Relaxed structures: In0.75Ga0.25As0.6875P0.3125/In0.9375Ga0.0625As0.1875P0.8125 on InP(001)

Each layer is strained to the substrate's lattice, and an alloy is one quasirandom cell.

A superlattice of the two layers (As22Ga7In41P26), relaxed in r2SCAN:
96
Lattice="8.3226 0 0 0 8.3226 0 0 0 35.5332" pbc="T T T"
Ga 4.15 0.002 0.651
In 0.041 4.164 0.744
In 4.131 4.156 0.701
In 0.021 8.317 0.654
As 2.196 0.011 2.144
As 6.137 0 2.093
P 2.108 4.151 2.224
As 6.226 4.162 2.22
In 6.188 2.049 3.717
In 2.146 2.111 3.74
In 2.152 6.213 3.696
In 6.175 6.276 3.715
As 8.308 2.094 5.213
As 0.002 6.239 5.163
As 4.192 2.097 5.403
As 4.164 6.234 5.382
Ga 4.176 8.318 6.724
In 8.299 8.305 6.716
Ga 4.221 4.177 6.783
In 8.245 4.193 6.774
As 2.176 0.011 8.107
As 2.182 4.151 8.143
P 6.115 4.257 8.239
As 6.135 8.239 8.2
Ga 6.126 6.22 9.625
In 2.133 2.059 9.699
In 6.185 2.11 9.666
In 2.168 6.263 9.659
As 8.209 6.24 10.967
P 8.316 2.083 11.066
P 4.26 6.326 11.125
P 4.168 1.99 11.216
In 8.289 0.014 12.541
In 0.028 4.148 12.536
In 4.147 4.179 12.547
Ga 4.2 8.304 12.502
As 2.202 8.3 13.95
As 6.122 0.001 14.028
P 2.086 4.173 14.022
As 6.25 4.155 14.059
In 2.136 2.107 15.508
In 2.126 6.206 15.538
In 6.19 2.086 15.607
In 6.2 6.232 15.598
As 0.026 2.068 17.051
As 0.016 6.248 17.067
As 4.136 2.192 17.205
As 4.147 6.127 17.203
In 8.296 0.001 18.623
In 0.014 4.154 18.621
In 4.186 8.319 18.632
Ga 4.155 4.161 18.685
P 2.173 4.162 20.04
P 6.157 4.16 20.005
As 2.077 8.319 20.143
P 6.244 8.321 20.112
In 6.224 2.111 21.533
In 6.231 6.209 21.538
In 2.103 2.144 21.6
In 2.097 6.176 21.609
P 8.305 2.107 23.009
P 8.305 6.216 23.031
P 4.184 2.097 23.054
P 4.186 6.225 23.055
In 4.206 0 24.496
In 8.284 0.012 24.475
In 8.315 4.149 24.516
In 4.173 4.16 24.536
As 2.085 0.012 26.016
P 6.244 0.013 26.016
P 2.075 4.151 25.978
P 6.251 4.152 25.982
In 6.265 6.218 27.444
In 2.099 2.145 27.536
In 6.229 2.112 27.486
In 2.059 6.181 27.497
P 8.307 2.106 28.948
P 8.304 6.212 28.948
P 4.183 2.199 29.022
As 4.181 6.125 29.024
In 4.21 0.043 30.396
In 8.274 8.321 30.359
Ga 4.179 4.114 30.456
In 8.309 4.157 30.455
P 2.196 4.148 31.806
P 6.13 4.15 31.842
As 2.07 0.003 31.855
P 6.253 0.004 31.887
In 6.217 2.084 33.347
In 2.123 6.194 33.334
In 6.205 6.232 33.334
In 2.11 2.12 33.351
P 0.007 2.117 34.772
P 0.009 6.202 34.754
P 4.159 1.99 34.857
P 4.157 6.329 34.862
